Relaxed structures from a DFT study of CH3C(O)2CC(C)O adsorbed on Mo(110)

They can include metastable forms and reference structures, such as a clean host or a free molecule. Learned potentials proposed many of the starting structures, and made any amorphous part.

A slab (C5H3Mo64O3), relaxed in rev-vdW-DF2 with the first 32 atoms held:
75
Lattice="10.9074 0 0 -3.6358 10.2836 0 0 0 25" pbc="T T F"
Mo 0 0 6
Mo 2.727 0 6
Mo 5.454 0 6
Mo 8.181 0 6
Mo -0.909 2.571 6
Mo 1.818 2.571 6
Mo 4.545 2.571 6
Mo 7.272 2.571 6
Mo -1.818 5.142 6
Mo 0.909 5.142 6
Mo 3.636 5.142 6
Mo 6.363 5.142 6
Mo -2.727 7.713 6
Mo 0 7.713 6
Mo 2.727 7.713 6
Mo 5.454 7.713 6
Mo 0.909 1.285 8.226
Mo 3.636 1.285 8.226
Mo 6.363 1.285 8.226
Mo 9.089 1.285 8.226
Mo 0 3.856 8.226
Mo 2.727 3.856 8.226
Mo 5.454 3.856 8.226
Mo 8.181 3.856 8.226
Mo -0.909 6.427 8.226
Mo 1.818 6.427 8.226
Mo 4.545 6.427 8.226
Mo 7.272 6.427 8.226
Mo -1.818 8.998 8.226
Mo 0.909 8.998 8.226
Mo 3.636 8.998 8.226
Mo 6.363 8.998 8.226
Mo 1.842 2.582 10.422
Mo 0.919 5.138 10.44
Mo 5.452 7.702 10.447
Mo 5.453 0.008 10.469
Mo 4.549 2.576 10.458
Mo 7.268 2.568 10.46
Mo 9.996 2.572 10.453
Mo -1.813 5.133 10.451
Mo 6.363 5.132 10.471
Mo 3.64 5.152 10.457
Mo 0 7.711 10.475
Mo 2.724 7.721 10.458
Mo 8.164 7.701 10.456
Mo -3.617 10.269 10.501
Mo -0.886 10.28 10.521
Mo 4.559 10.275 10.464
Mo 6.374 1.268 12.591
Mo 0.918 1.415 12.622
Mo 2.756 3.847 12.581
Mo 5.453 3.837 12.592
Mo 0.019 3.873 12.578
Mo 8.181 3.852 12.611
Mo -0.876 6.339 12.581
Mo 1.846 6.41 12.601
Mo 4.561 6.44 12.588
Mo 7.267 6.371 12.567
Mo 3.667 8.986 12.59
Mo 3.546 1.329 12.727
Mo 9.018 1.342 12.685
Mo -1.815 8.805 12.723
Mo 6.347 9.018 12.713
Mo 1.033 8.929 12.753
C 10.379 0.521 13.97
C 1.985 0.251 14.181
O 4.373 0.174 14.282
O -0.385 8.509 14.306
O 7.712 8.685 14.405
C -3.02 10.076 14.398
C -0.453 9.863 14.852
C -0.417 9.863 16.355
H 3.222 0.614 16.724
H -1.302 9.341 16.743
H 0.492 9.348 16.695

A slab (C5H3Mo64O3), relaxed in rev-vdW-DF2 with the first 32 atoms held:
75
Lattice="10.9074 0 0 -3.6358 10.2836 0 0 0 25" pbc="T T F"
Mo 0 0 6
Mo 2.727 0 6
Mo 5.454 0 6
Mo 8.181 0 6
Mo -0.909 2.571 6
Mo 1.818 2.571 6
Mo 4.545 2.571 6
Mo 7.272 2.571 6
Mo -1.818 5.142 6
Mo 0.909 5.142 6
Mo 3.636 5.142 6
Mo 6.363 5.142 6
Mo -2.727 7.713 6
Mo 0 7.713 6
Mo 2.727 7.713 6
Mo 5.454 7.713 6
Mo 0.909 1.285 8.226
Mo 3.636 1.285 8.226
Mo 6.363 1.285 8.226
Mo 9.089 1.285 8.226
Mo 0 3.856 8.226
Mo 2.727 3.856 8.226
Mo 5.454 3.856 8.226
Mo 8.181 3.856 8.226
Mo -0.909 6.427 8.226
Mo 1.818 6.427 8.226
Mo 4.545 6.427 8.226
Mo 7.272 6.427 8.226
Mo -1.818 8.998 8.226
Mo 0.909 8.998 8.226
Mo 3.636 8.998 8.226
Mo 6.363 8.998 8.226
Mo 0.006 0.012 10.446
Mo 2.746 0.001 10.443
Mo 3.645 5.108 10.43
Mo -0.016 7.706 10.432
Mo 2.703 7.662 10.417
Mo 8.176 7.72 10.449
Mo 8.199 0.016 10.502
Mo -0.904 2.587 10.468
Mo 1.823 2.572 10.455
Mo 4.567 2.556 10.483
Mo 7.285 2.575 10.462
Mo 0.903 5.121 10.467
Mo 6.354 5.147 10.482
Mo 9.081 5.152 10.464
Mo 5.436 7.706 10.489
Mo 1.835 10.272 10.494
Mo 1.868 6.401 12.529
Mo 0.988 1.292 12.564
Mo 3.584 1.352 12.632
Mo 8.198 3.846 12.613
Mo 0.02 3.85 12.588
Mo 2.794 3.87 12.614
Mo 5.478 3.907 12.616
Mo -0.93 6.438 12.571
Mo 7.325 6.441 12.637
Mo 3.538 8.848 12.599
Mo -1.78 8.992 12.597
Mo 6.464 1.344 12.748
Mo 9.074 1.363 12.709
Mo 0.812 9.003 12.671
Mo 6.514 9.018 12.657
Mo 4.63 6.437 12.761
O 4.95 0.387 14.018
C 4.978 8.101 14.019
C 7.244 -0.001 14.273
O 2.058 8.513 14.281
O 5.996 10.245 14.299
C 4.821 9.488 14.409
C 2.283 9.816 14.818
C 1.97 9.923 16.28
H 0.942 9.585 16.468
H 5.725 0.679 16.612
H 2.671 9.283 16.835

A slab (C5H3Mo64O3), relaxed in rev-vdW-DF2 with the first 32 atoms held:
75
Lattice="10.9074 0 0 -3.6358 10.2836 0 0 0 25" pbc="T T F"
Mo 0 0 6
Mo 2.727 0 6
Mo 5.454 0 6
Mo 8.181 0 6
Mo -0.909 2.571 6
Mo 1.818 2.571 6
Mo 4.545 2.571 6
Mo 7.272 2.571 6
Mo -1.818 5.142 6
Mo 0.909 5.142 6
Mo 3.636 5.142 6
Mo 6.363 5.142 6
Mo -2.727 7.713 6
Mo 0 7.713 6
Mo 2.727 7.713 6
Mo 5.454 7.713 6
Mo 0.909 1.285 8.226
Mo 3.636 1.285 8.226
Mo 6.363 1.285 8.226
Mo 9.089 1.285 8.226
Mo 0 3.856 8.226
Mo 2.727 3.856 8.226
Mo 5.454 3.856 8.226
Mo 8.181 3.856 8.226
Mo -0.909 6.427 8.226
Mo 1.818 6.427 8.226
Mo 4.545 6.427 8.226
Mo 7.272 6.427 8.226
Mo -1.818 8.998 8.226
Mo 0.909 8.998 8.226
Mo 3.636 8.998 8.226
Mo 6.363 8.998 8.226
Mo -0.898 2.566 10.45
Mo 4.562 2.615 10.435
Mo 7.3 2.586 10.421
Mo 3.633 5.176 10.421
Mo -0.029 7.691 10.442
Mo 4.528 10.28 10.447
Mo 5.444 0.002 10.483
Mo 1.849 2.57 10.489
Mo -1.815 5.135 10.455
Mo 0.925 5.128 10.478
Mo 6.365 5.165 10.465
Mo 2.707 7.725 10.477
Mo 5.434 7.732 10.473
Mo 8.163 7.706 10.464
Mo -0.918 10.266 10.519
Mo 7.273 10.275 10.462
Mo 5.415 3.925 12.53
Mo 6.522 1.333 12.589
Mo 9.067 1.298 12.611
Mo -0.067 3.855 12.616
Mo 8.204 3.865 12.578
Mo 1.809 6.304 12.6
Mo -0.964 6.435 12.595
Mo 4.465 6.438 12.603
Mo 7.266 6.448 12.592
Mo 6.287 9.005 12.564
Mo 0.768 1.291 12.665
Mo 3.837 1.379 12.653
Mo 0.805 8.828 12.68
Mo 3.585 8.981 12.698
Mo 2.689 3.781 12.76
Mo -1.776 8.952 12.771
C 2.37 2.128 14.029
C -0.099 10.111 14.197
O 1.177 0.068 14.335
O 5.312 1.323 14.283
O 2.109 9.284 14.252
C 2.403 0.736 14.4
C 4.922 0.053 14.828
C 5.036 0.038 16.329
H 6.083 0.21 16.616
H 1.07 9.348 16.715
H 4.405 0.831 16.752

A slab (C5H3Mo64O3), relaxed in rev-vdW-DF2 with the first 32 atoms held:
75
Lattice="10.9074 0 0 -3.6358 10.2836 0 0 0 25" pbc="T T F"
Mo 0 0 6
Mo 2.727 0 6
Mo 5.454 0 6
Mo 8.181 0 6
Mo -0.909 2.571 6
Mo 1.818 2.571 6
Mo 4.545 2.571 6
Mo 7.272 2.571 6
Mo -1.818 5.142 6
Mo 0.909 5.142 6
Mo 3.636 5.142 6
Mo 6.363 5.142 6
Mo -2.727 7.713 6
Mo 0 7.713 6
Mo 2.727 7.713 6
Mo 5.454 7.713 6
Mo 0.909 1.285 8.226
Mo 3.636 1.285 8.226
Mo 6.363 1.285 8.226
Mo 9.089 1.285 8.226
Mo 0 3.856 8.226
Mo 2.727 3.856 8.226
Mo 5.454 3.856 8.226
Mo 8.181 3.856 8.226
Mo -0.909 6.427 8.226
Mo 1.818 6.427 8.226
Mo 4.545 6.427 8.226
Mo 7.272 6.427 8.226
Mo -1.818 8.998 8.226
Mo 0.909 8.998 8.226
Mo 3.636 8.998 8.226
Mo 6.363 8.998 8.226
Mo -1.796 5.141 10.448
Mo 5.448 7.686 10.425
Mo 1.817 10.263 10.44
Mo 2.718 0.01 10.478
Mo -0.893 2.568 10.509
Mo 1.815 2.575 10.457
Mo 4.553 2.562 10.465
Mo 7.277 2.562 10.474
Mo 3.628 5.143 10.455
Mo 6.374 5.14 10.467
Mo 0.91 5.154 10.452
Mo -0.007 7.72 10.46
Mo 2.725 7.708 10.461
Mo 8.173 7.713 10.475
Mo 4.541 10.259 10.457
Mo 7.264 10.277 10.482
Mo 3.611 1.303 12.587
Mo 2.755 3.869 12.582
Mo 8.204 3.862 12.65
Mo -0.888 6.404 12.601
Mo 1.82 6.439 12.585
Mo 4.57 6.446 12.601
Mo 7.272 6.454 12.579
Mo -1.725 8.966 12.595
Mo 0.933 9.017 12.598
Mo 3.655 8.997 12.578
Mo 9.087 1.235 12.679
Mo 1.002 1.331 12.74
Mo 6.402 1.29 12.653
Mo -0.007 3.902 12.662
Mo 5.39 3.913 12.668
Mo 6.369 8.965 12.662
O 10.526 0.191 13.823
C 6.692 2.921 13.922
O 0.462 2.721 14.419
C 9.014 2.701 14.399
C 7.654 2.796 15.044
C -0.691 2.574 15.095
O 7.392 2.882 16.239
C -0.539 2.199 16.521
H -0.285 1.124 16.558
H 0.305 2.747 16.965
H 9.439 2.368 17.074

A slab (C5H3Mo64O3), relaxed in rev-vdW-DF2 with the first 32 atoms held:
75
Lattice="10.9074 0 0 -3.6358 10.2836 0 0 0 25" pbc="T T F"
Mo 0 0 6
Mo 2.727 0 6
Mo 5.454 0 6
Mo 8.181 0 6
Mo -0.909 2.571 6
Mo 1.818 2.571 6
Mo 4.545 2.571 6
Mo 7.272 2.571 6
Mo -1.818 5.142 6
Mo 0.909 5.142 6
Mo 3.636 5.142 6
Mo 6.363 5.142 6
Mo -2.727 7.713 6
Mo 0 7.713 6
Mo 2.727 7.713 6
Mo 5.454 7.713 6
Mo 0.909 1.285 8.226
Mo 3.636 1.285 8.226
Mo 6.363 1.285 8.226
Mo 9.089 1.285 8.226
Mo 0 3.856 8.226
Mo 2.727 3.856 8.226
Mo 5.454 3.856 8.226
Mo 8.181 3.856 8.226
Mo -0.909 6.427 8.226
Mo 1.818 6.427 8.226
Mo 4.545 6.427 8.226
Mo 7.272 6.427 8.226
Mo -1.818 8.998 8.226
Mo 0.909 8.998 8.226
Mo 3.636 8.998 8.226
Mo 6.363 8.998 8.226
Mo 4.582 2.615 10.415
Mo 7.297 2.595 10.408
Mo 3.628 5.171 10.423
Mo 8.152 0.016 10.477
Mo -0.893 2.562 10.461
Mo 1.832 2.57 10.484
Mo -1.806 5.134 10.46
Mo 0.926 5.13 10.491
Mo 6.367 5.16 10.462
Mo -0.023 7.703 10.458
Mo 2.697 7.727 10.494
Mo 5.438 7.725 10.46
Mo 8.167 7.691 10.457
Mo -0.924 10.244 10.482
Mo 1.839 10.277 10.486
Mo 7.266 10.272 10.463
Mo 3.76 1.274 12.483
Mo 5.455 3.885 12.534
Mo 9.101 1.276 12.6
Mo -0.053 3.841 12.62
Mo 8.21 3.861 12.573
Mo 1.804 6.317 12.603
Mo -0.939 6.426 12.609
Mo 4.491 6.409 12.589
Mo 7.257 6.438 12.589
Mo 6.286 8.987 12.576
Mo 0.8 1.243 12.706
Mo 6.426 1.399 12.748
Mo 2.724 3.767 12.747
Mo -1.816 8.926 12.704
Mo 3.596 8.945 12.682
Mo 0.799 8.89 12.764
C 2.51 2.166 14.011
O 1.523 0.046 14.321
C 3.953 0.073 14.266
O 2.239 9.074 14.283
C 2.711 0.807 14.43
O 6.14 1.073 14.665
C 5.306 0.006 14.978
C 1.633 10.018 16.463
H 1.008 9.139 16.671
H 2.653 9.843 16.831
H 4.841 0.608 16.974
